Relaxed structures from a DFT study of a Ga dangling bond (backed by two As and one O) near the interface of Al2O3 on cation-terminated In0.5Ga0.5As(001)

They can include metastable forms and reference structures, such as a clean host or a free molecule. Learned potentials proposed many of the starting structures, and made any amorphous part.

A reaction's end (Al58As48FGa28H2In28O98, net moment 1 μB), relaxed in HSE06:
263
Lattice="11.849 0 0 0 11.7451 0 0.4268 0.5867 31.418" pbc="T T T"
In 0.457 0.104 0.012
Ga 9.113 3.147 0.099
O 7.79 10.681 0.128
In 5.922 0.127 0.289
H 5.911 1.888 0.336
In 11.386 6.672 0.283
Ga 2.561 3.272 0.373
Ga 2.922 9.172 0.827
Ga 8.892 9.324 0.804
As 4.414 4.638 1.464
As 10.284 4.728 1.662
As 7.523 7.445 1.727
As 7.847 1.845 1.825
As 1.564 7.46 1.801
As 1.61 1.594 1.878
As 10.56 10.73 1.861
As 4.456 10.604 1.997
In 5.961 3.224 3.096
Ga 3.106 6.03 3.139
In 11.878 3.214 3.158
Ga 8.897 6.074 3.239
Ga 9.127 0.281 3.31
In 6.014 8.941 3.275
In 0.099 9.085 3.306
Ga 3.034 0.3 3.396
As 1.703 4.619 4.633
As 7.648 10.503 4.646
As 4.48 1.77 4.72
As 7.537 4.626 4.7
As 4.352 7.545 4.698
As 10.318 7.558 4.68
As 10.354 1.819 4.778
As 1.695 10.517 4.794
In 6.058 0.227 6.143
In 0.114 6.113 6.121
In 0.094 0.285 6.206
Ga 3.065 3.204 6.16
Ga 8.931 3.219 6.206
In 5.994 6.129 6.175
Ga 3.047 9.039 6.213
Ga 8.979 9.051 6.151
As 1.707 1.749 7.65
As 4.41 4.662 7.647
As 10.351 4.674 7.626
As 1.667 7.58 7.649
As 7.598 7.612 7.631
As 4.441 10.527 7.63
As 10.333 10.53 7.626
As 7.601 1.713 7.657
Ga 8.983 0.249 9.111
Ga 3.07 0.259 9.094
In 6.009 3.199 9.117
In 11.932 3.201 9.114
Ga 3.048 6.124 9.104
Ga 8.988 6.149 9.083
In 6.012 9.07 9.126
In 11.917 9.066 9.104
As 1.666 10.55 10.549
As 4.419 1.73 10.578
As 10.354 1.713 10.584
As 1.663 4.697 10.574
As 7.622 4.692 10.556
As 4.427 7.568 10.578
As 10.348 7.583 10.585
As 7.615 10.534 10.584
In 6.057 0.302 12.043
Ga 3.036 3.224 12.004
Ga 8.995 3.229 12.016
Ga 3.013 9.042 11.976
Ga 8.967 9.04 12.037
In 11.947 0.253 12.08
In 6.053 6.142 12.081
In 11.946 6.147 12.098
As 4.402 10.51 13.367
As 1.658 1.82 13.493
As 7.632 1.817 13.499
As 4.422 4.656 13.489
As 10.324 10.49 13.502
As 10.366 4.646 13.55
As 7.653 7.592 13.582
As 1.669 7.654 13.558
Ga 3.082 0.278 14.764
Ga 8.999 0.298 14.897
Ga 3.063 6.128 14.937
In 5.996 9.149 14.902
In 5.975 3.203 15.015
In 11.938 3.228 15.108
Ga 9.026 6.075 15.07
In 11.818 9.01 15.072
As 1.609 10.717 16.227
As 4.514 1.482 16.343
As 7.466 10.773 16.314
As 4.51 7.574 16.38
As 10.377 1.599 16.495
As 7.644 4.559 16.528
As 1.771 4.721 16.49
As 10.397 7.449 16.679
Ga 2.912 9.066 17.418
Ga 8.773 9.122 17.504
Ga 3.079 2.924 17.637
In 6.426 6.462 17.8
In 0.425 0.513 18.026
Ga 8.877 2.832 18.007
O 1.539 8.019 18.161
In 6.101 0.405 18.29
In 0.512 6.207 18.31
O 7.39 8.178 18.389
O 1.627 2.144 18.586
O 7.859 1.506 18.93
O 4.348 3.35 18.945
H 9.645 3.726 19.02
O 2.849 10.031 19.093
O 8.779 10.172 19.121
O 3.387 6.035 19.515
O 4.366 0.718 19.602
Al 1.384 9.004 19.596
O 5.76 10.276 19.672
O 0.738 4.641 19.76
Al 4.594 4.853 19.793
O 6.082 5.85 19.782
Al 7.248 9.314 19.759
O 11.54 9.361 19.847
O 11.678 11.787 19.948
Al 1.176 2.977 20.074
Al 10.223 10.658 20.135
Al 4.071 10.807 20.152
O 11.819 6.975 20.462
Al 4.403 2.266 20.58
Al 8.05 1.49 20.752
O 11.499 2.517 20.825
O 6.308 2.221 20.9
Al 3.124 6.827 20.998
O 2.3 8.338 20.951
O 9.611 0.502 21.119
O 2.627 2.953 21.085
Al 0.484 5.529 21.246
O 7.228 8.221 21.188
Al 11.046 8.356 21.337
O 4.785 4.035 21.372
Al 6.229 6.727 21.353
O 9.627 9.544 21.404
O 8.606 3.109 21.496
Al 11.462 0.864 21.644
O 3.23 10.64 21.803
Al 10.332 3.295 21.95
Al 6.746 3.7 21.908
O 7.384 11.946 21.914
O 2.147 5.676 21.986
O 4.584 6.947 21.975
O 4.337 1.219 22.173
O 10.993 4.921 22.235
O 6.964 5.45 22.344
O 1.288 0.939 22.398
Al 3.093 4.099 22.433
O 9.939 7.402 22.467
Al 8.534 8.56 22.486
O 0.377 9.06 22.523
Al 2.193 9.268 22.469
Al 6.023 1.11 22.597
Al 9.016 11.506 22.806
Al 2.912 12.126 22.832
O 10.902 11.445 23.023
O 11.05 2.319 23.251
O 6.566 2.707 23.353
Al 10.316 6.044 23.494
O 1.641 3.76 23.612
O 2.916 8.112 23.625
O 4.185 4.782 23.676
O 8.584 9.969 23.656
Al 1.087 2.068 23.809
Al 3.839 6.578 23.794
O 7.64 7.692 23.817
Al 11.842 10.229 23.814
O 8.877 1.174 23.951
Al 7.315 5.994 24.031
O 1.825 10.336 24.063
O 8.983 5.186 24.232
O 6.204 0.464 24.343
O 2.825 1.294 24.378
O 11.787 6.365 24.447
Al 7.366 1.776 24.595
Al 1.224 5.118 24.735
O 5.309 6.816 24.729
Al 10.35 1.693 24.908
Al 8.205 8.943 25.084
Al 2.433 8.984 25.089
Al 5.061 4.691 25.223
O 6.828 4.799 25.233
O 11.056 9.563 25.236
O 12.129 1.491 25.26
O 2.669 5.952 25.254
O 6.381 9.537 25.372
O 9.503 7.566 25.542
Al 8.561 4.152 25.704
Al 11.43 7.778 25.704
O 10.263 3.377 25.775
Al 6.092 11.22 25.804
Al 3.707 1.495 25.924
O 4.625 3.07 25.926
Al 5.425 8.159 25.898
O 7.86 2.531 26.054
O 1.275 8.322 26.205
O 3.756 8.762 26.207
O 9.777 0.507 26.266
O 1.066 4.325 26.32
O 4.587 11.792 26.502
O 8.623 9.699 26.68
Al 10.314 10.521 26.688
Al 0.792 1.086 26.873
O 4.567 5.38 26.894
Al 2.653 5.121 27.032
Al 11.441 3.684 27.081
O 11.157 6.591 27.06
Al 9.393 6.663 27.051
O 6.607 7.46 27.068
O 12.122 11.209 27.06
O 6.971 12.044 27.13
O 2.438 1.531 27.184
Al 8.471 1.271 27.341
O 8.752 5.047 27.255
Al 2.623 8.106 27.585
Al 4.89 3.677 27.694
O 11.553 2.094 27.87
O 1.934 6.47 27.986
Al 7.651 8.846 28.015
Al 5.627 6.331 28.113
O 3.16 3.853 28.232
O 10.842 9.469 28.199
O 4.971 2.082 28.332
Al 5.419 12.108 28.265
O 4.184 7.558 28.389
O 6.07 9.671 28.396
O 8.823 2.656 28.523
O 6.298 4.618 28.459
Al 12.124 6.227 28.454
O 8.881 7.481 28.461
Al 12.227 10.437 28.606
Al 8.032 4.206 28.709
O 11.752 4.517 28.683
O 1.982 9.553 28.67
O 9.225 12.051 28.8
Al 3.174 2.029 28.881
Al 10.533 1.43 29.201
O 3.76 11.932 29.157
Al 10.001 8.5 29.444
Al 5.206 8.559 29.406
O 8.442 9.517 29.52
O 6.182 7.102 29.745
O 11.45 7.213 29.688
Al 3.055 10.5 29.735
O 11.71 11.766 29.715
O 6.498 11.97 29.723
Al 8.064 11.173 29.774
O 1.644 2.096 29.884
Al 0.615 3.518 29.994
O 8.326 4.726 30.439
O 10.862 2.688 30.557
F 3.976 2.825 30.594
O 4.193 9.387 30.558
O 1.483 4.603 31.06
O 10.414 8.834 31.177
O 2.159 10.793 31.222
In 6.952 6.191 31.406
